Relaxed surfaces of ScZr3C4 (Pm-3m)

Miller indices refer to the conventional cell with roughly a = 4.7 Å. A slab's termination, or an adsorbate's site, needn't be the most stable one. Unless it was free, the lattice is the bulk crystal's, which may come from another functional.

A (100) slab with F added as an adsorbate (C16FSc4Zr12), relaxed in r2SCAN with the first 16 atoms held:
33
Lattice="4.699 4.699 0 -4.699 4.699 0 0 0 22.0485" pbc="T T F"
C 0 0 6.201
C 0 4.699 6.201
C -2.349 2.349 6.297
Zr 0 2.349 6.331
C 2.349 2.349 6.297
Zr -2.349 4.699 6.331
Zr 2.349 4.699 6.331
Zr 0 7.048 6.331
Sc 0 0 8.599
Zr -2.349 2.349 8.599
C 0 2.349 8.599
Zr 2.349 2.349 8.599
C -2.349 4.699 8.599
Sc 0 4.699 8.599
C 2.349 4.699 8.599
C 0 7.048 8.599
C 0 0 10.931
C 2.349 2.349 10.893
C 0 4.699 10.931
C -2.349 2.349 10.954
Zr 0.016 2.349 10.959
Zr -2.35 4.715 10.959
Zr 2.349 4.682 10.959
Zr -0.017 7.048 10.959
C -0.027 2.349 13.24
C -2.35 4.672 13.24
C 2.349 4.727 13.24
C 0.028 7.048 13.24
Sc 0 0 13.264
Zr -2.35 2.349 13.259
Sc 0 4.699 13.264
Zr 2.349 2.349 13.534
F 2.351 2.351 15.474

A (100) slab with F added as an adsorbate (C16FSc4Zr12), relaxed in r2SCAN with the first 16 atoms held:
33
Lattice="4.699 4.699 0 -4.699 4.699 0 0 0 22.0485" pbc="T T F"
Sc 0 0 6.297
Zr -2.349 2.349 6.289
C 0 2.349 6.285
Zr 2.349 2.349 6.289
C -2.349 4.699 6.285
Sc 0 4.699 6.297
C 2.349 4.699 6.285
C 0 7.048 6.285
C 0 0 8.599
C -2.349 2.349 8.599
Zr 0 2.349 8.599
C 2.349 2.349 8.599
Zr -2.349 4.699 8.599
C 0 4.699 8.599
Zr 2.349 4.699 8.599
Zr 0 7.048 8.599
Sc 0 0.01 10.937
C 0 2.349 10.886
Sc 0 4.689 10.937
Zr -2.324 2.349 10.951
Zr 2.324 2.349 10.951
C -2.349 4.699 10.984
C 2.349 4.699 10.984
C 0 7.048 10.954
Zr -2.349 4.699 13.212
Zr 2.349 4.699 13.212
C -2.329 7.048 13.246
Zr 0 7.048 13.235
C 2.329 7.048 13.246
C 0 4.722 13.3
C 0 9.375 13.3
Zr 0 2.349 13.556
F 0 2.349 15.493
